Relaxed structures: Pm-3m CsBr(110) on P21/c As2Se3(010)

2 cells of CsBr(110) on 1 of As2Se3(010), with [001] along [100]; the film is strained by +1.1% and +0.1% in the plane and −0.3% along its normal. The learned potential PET-MAD placed the film on the substrate, for up to three pairs of terminations. DFT then relaxed up to 6 Å on each side of the interface, with the rest of the substrate held and the rest of the film rigid, and the same atoms of each slab alone.

The interface (20 As, 12 Br, 12 Cs and 30 Se atoms), relaxed in r2SCAN+rVV10:
74
Lattice="4.3063 0 0 -0.1093 12.1222 0 0 0 56" pbc="T T F"
Se 2.314 10.37 7.552
Se 2.379 4.961 7.707
As 3.853 12.05 8.401
As 3.94 3.297 8.544
Se 0.331 7.639 8.601
Se 2.532 1.573 9.54
As 1.745 9.346 9.635
As 1.745 6.024 9.754
Se 0.171 11.004 10.459
Se 0.216 4.325 10.636
Se 4.123 7.921 12.536
Se 4.177 1.185 12.821
As 2.615 6.195 13.384
As 2.608 2.859 13.602
Se 1.805 10.65 13.648
Se 4.013 4.589 14.609
As 0.4 8.92 14.655
As 0.517 0.134 14.873
Se 1.97 7.246 15.436
Se 2.025 1.86 15.721
Se 2.172 10.262 17.527
Se 2.227 4.877 17.812
As 3.68 11.988 18.374
As 3.797 3.203 18.593
Se 0.184 7.533 18.639
Se 2.391 1.472 19.6
As 1.589 9.264 19.646
As 1.582 5.927 19.864
Se 0.02 10.938 20.427
Se 0.074 4.201 20.712
Se 4.123 7.921 22.518
Se 4.177 1.185 22.803
As 2.615 6.195 23.366
As 2.608 2.859 23.584
Se 1.805 10.65 23.63
Se 4.013 4.589 24.591
As 0.4 8.92 24.637
As 0.517 0.134 24.855
Se 1.97 7.246 25.418
Se 2.025 1.86 25.703
Se 2.443 10.19 27.656
Se 2.498 4.98 27.822
As 3.947 11.968 28.369
As 4.056 3.247 28.459
Se 0.466 7.563 28.954
Se 2.662 1.51 29.512
As 1.888 9.353 29.846
As 1.909 5.83 29.983
Se 0.313 11.086 30.497
Se 0.358 4.084 30.626
Cs 4.218 1.478 33.309
Cs 4.12 7.533 33.263
Br 1.969 10.488 33.385
Br 2.03 4.583 33.484
Br 2.066 1.47 36.304
Br 2.001 7.553 36.319
Cs 4.133 10.559 36.346
Cs 4.188 4.525 36.379
Cs 4.214 1.481 39.341
Br 2.033 4.512 39.341
Cs 4.159 7.542 39.341
Br 1.979 10.573 39.341
Br 2.061 1.481 42.353
Cs 4.187 4.512 42.353
Br 2.006 7.542 42.353
Cs 4.132 10.573 42.353
Cs 4.225 1.49 45.375
Br 2.025 4.51 45.381
Cs 4.17 7.551 45.375
Br 1.97 10.571 45.381
Br 2.061 1.476 48.39
Cs 4.188 4.511 48.376
Br 2.006 7.537 48.39
Cs 4.133 10.572 48.376

The strained slab of Pm-3m CsBr(110) alone (12 Br and 12 Cs atoms), relaxed in r2SCAN+rVV10:
24
Lattice="4.3063 0 0 -0.1093 12.1222 0 0 0 28.8" pbc="T T F"
Br 1.981 10.578 6.845
Cs 4.221 1.486 6.863
Br 2.031 4.515 6.85
Cs 4.165 7.548 6.863
Br 2.058 1.492 9.859
Cs 4.187 4.525 9.878
Br 2.003 7.555 9.857
Cs 4.136 10.585 9.874
Cs 4.217 1.486 12.907
Br 2.036 4.516 12.907
Cs 4.162 7.547 12.907
Br 1.982 10.577 12.907
Br 2.064 1.486 15.918
Cs 4.19 4.516 15.918
Br 2.009 7.547 15.918
Cs 4.135 10.577 15.918
Cs 4.228 1.494 18.94
Br 2.027 4.514 18.946
Cs 4.173 7.555 18.94
Br 1.973 10.575 18.946
Cs 4.191 4.515 21.941
Cs 4.136 10.576 21.941
Br 2.064 1.48 21.955
Br 2.009 7.541 21.955
